Relaxed structures: Ca2Zn3Al

Films of Ca2Zn3Al with (10-10) faces were cut to different thicknesses. Each has the bulk's composition, and bare surfaces. Indices refer to the conventional cell of the ordered crystal (P63/mmc). The in-plane lattice was held at the bulk's, and all atoms relaxed.

The (10-10) surface of Ca2Zn3Al (P63/mmc), 4.8 Å film, relaxed in r2SCAN:
12
Lattice="5.6149 0 0 0 8.7302 0 0 0 16.2743" pbc="T T F"
Ca 0 0.288 6.336
Ca 0 4.077 6.336
Zn 2.807 2.183 6.419
Zn 1.305 6.548 7.721
Zn 4.31 6.548 7.721
Al 2.807 0 8.137
Al 2.807 4.365 8.137
Zn 1.305 2.183 8.554
Zn 4.31 2.183 8.554
Ca 0 4.653 9.938
Zn 2.807 6.548 9.855
Ca 0 8.442 9.938

The (10-10) surface of Ca2Zn3Al (P63/mmc), 4.8 Å film, relaxed in PBEsol:
12
Lattice="5.5693 0 0 0 8.676 0 0 0 16.2743" pbc="T T F"
Ca 0 0.296 6.364
Zn 2.785 2.169 6.421
Ca 0 4.042 6.364
Zn 1.293 6.507 7.709
Zn 4.277 6.507 7.709
Al 2.785 0 8.137
Al 2.785 4.338 8.137
Zn 1.293 2.169 8.566
Zn 4.277 2.169 8.566
Ca 0 4.634 9.91
Zn 2.785 6.507 9.853
Ca 0 8.38 9.91

The (10-10) surface of Ca2Zn3Al (P63/mmc), 9.6 Å film, relaxed in r2SCAN:
24
Lattice="5.6149 0 0 0 8.7302 0 0 0 21.0967" pbc="T T F"
Ca 0 0.378 6.34
Ca 0 3.987 6.34
Zn 2.807 2.183 6.54
Zn 1.432 6.548 7.49
Zn 4.183 6.548 7.49
Al 2.807 4.403 8.123
Al 2.807 8.692 8.123
Zn 1.371 2.183 8.847
Zn 4.244 2.183 8.847
Ca 0 4.855 9.734
Ca 0 8.24 9.734
Zn 2.807 6.548 9.906
Zn 0 2.183 11.191
Ca 2.807 0.49 11.362
Ca 2.807 3.875 11.362
Zn 1.436 6.548 12.249
Zn 4.178 6.548 12.249
Al 0 0.038 12.974
Al 0 4.327 12.974
Zn 1.375 2.183 13.606
Zn 4.24 2.183 13.606
Zn 0 6.548 14.557
Ca 2.807 4.743 14.756
Ca 2.807 8.352 14.756

The (10-10) surface of Ca2Zn3Al (P63/mmc), 9.6 Å film, relaxed in PBEsol:
24
Lattice="5.5693 0 0 0 8.676 0 0 0 21.0967" pbc="T T F"
Ca 0 0.384 6.381
Ca 0 3.954 6.381
Zn 2.785 2.169 6.564
Zn 1.402 6.507 7.502
Zn 4.167 6.507 7.502
Al 2.785 4.372 8.137
Al 2.785 8.642 8.137
Zn 1.353 2.169 8.87
Zn 4.217 2.169 8.87
Ca 0 4.829 9.742
Ca 0 8.185 9.742
Zn 2.785 6.507 9.907
Zn 0 2.169 11.189
Ca 2.785 0.491 11.355
Ca 2.785 3.847 11.355
Zn 1.432 6.507 12.226
Zn 4.137 6.507 12.226
Al 0 0.034 12.96
Al 0 4.304 12.96
Zn 1.382 2.169 13.595
Zn 4.187 2.169 13.595
Zn 0 6.507 14.532
Ca 2.785 4.722 14.716
Ca 2.785 8.292 14.716

The (10-10) surface of Ca2Zn3Al (P63/mmc), 14.5 Å film, relaxed in r2SCAN:
36
Lattice="5.6149 0 0 0 8.7302 0 0 0 25.919" pbc="T T F"
Ca 0 0.381 6.324
Ca 0 3.984 6.324
Zn 2.807 2.183 6.524
Zn 1.403 6.548 7.452
Zn 4.212 6.548 7.452
Al 2.807 4.406 8.091
Al 2.807 8.689 8.091
Zn 1.369 2.183 8.834
Zn 4.246 2.183 8.834
Ca 0 4.834 9.715
Ca 0 8.261 9.715
Zn 2.807 6.548 9.821
Ca 2.807 0.512 11.327
Zn 0 2.183 11.288
Ca 2.807 3.853 11.327
Zn 1.418 6.548 12.155
Zn 4.196 6.548 12.155
Al 0 0 12.96
Al 0 4.365 12.96
Zn 1.418 2.183 13.764
Zn 4.196 2.183 13.764
Ca 2.807 4.877 14.592
Zn 0 6.548 14.631
Ca 2.807 8.218 14.592
Zn 2.807 2.183 16.098
Ca 0 0.469 16.204
Ca 0 3.896 16.204
Zn 1.369 6.548 17.085
Zn 4.246 6.548 17.085
Al 2.807 0.041 17.828
Al 2.807 4.324 17.828
Zn 1.403 2.183 18.467
Zn 4.212 2.183 18.467
Zn 2.807 6.548 19.395
Ca 0 4.747 19.595
Ca 0 8.349 19.595

The (10-10) surface of Ca2Zn3Al (P63/mmc), 14.5 Å film, relaxed in PBEsol:
36
Lattice="5.5693 0 0 0 8.676 0 0 0 25.919" pbc="T T F"
Ca 0 0.387 6.394
Ca 0 3.951 6.394
Zn 2.785 2.169 6.572
Zn 1.378 6.507 7.492
Zn 4.191 6.507 7.492
Al 2.785 4.374 8.128
Al 2.785 8.64 8.128
Zn 1.349 2.169 8.878
Zn 4.221 2.169 8.878
Ca 0 4.81 9.741
Ca 0 8.204 9.741
Zn 2.785 6.507 9.85
Ca 2.785 0.512 11.338
Zn 0 2.169 11.296
Ca 2.785 3.826 11.338
Zn 1.411 6.507 12.158
Zn 4.158 6.507 12.158
Al 0 0 12.96
Al 0 4.338 12.96
Zn 1.411 2.169 13.762
Zn 4.158 2.169 13.762
Ca 2.785 4.85 14.581
Zn 0 6.507 14.623
Ca 2.785 8.164 14.581
Zn 2.785 2.169 16.069
Ca 0 0.472 16.178
Ca 0 3.866 16.178
Zn 1.349 6.507 17.041
Zn 4.221 6.507 17.041
Al 2.785 0.036 17.791
Al 2.785 4.302 17.791
Zn 1.378 2.169 18.427
Zn 4.191 2.169 18.427
Zn 2.785 6.507 19.347
Ca 0 4.725 19.525
Ca 0 8.289 19.525
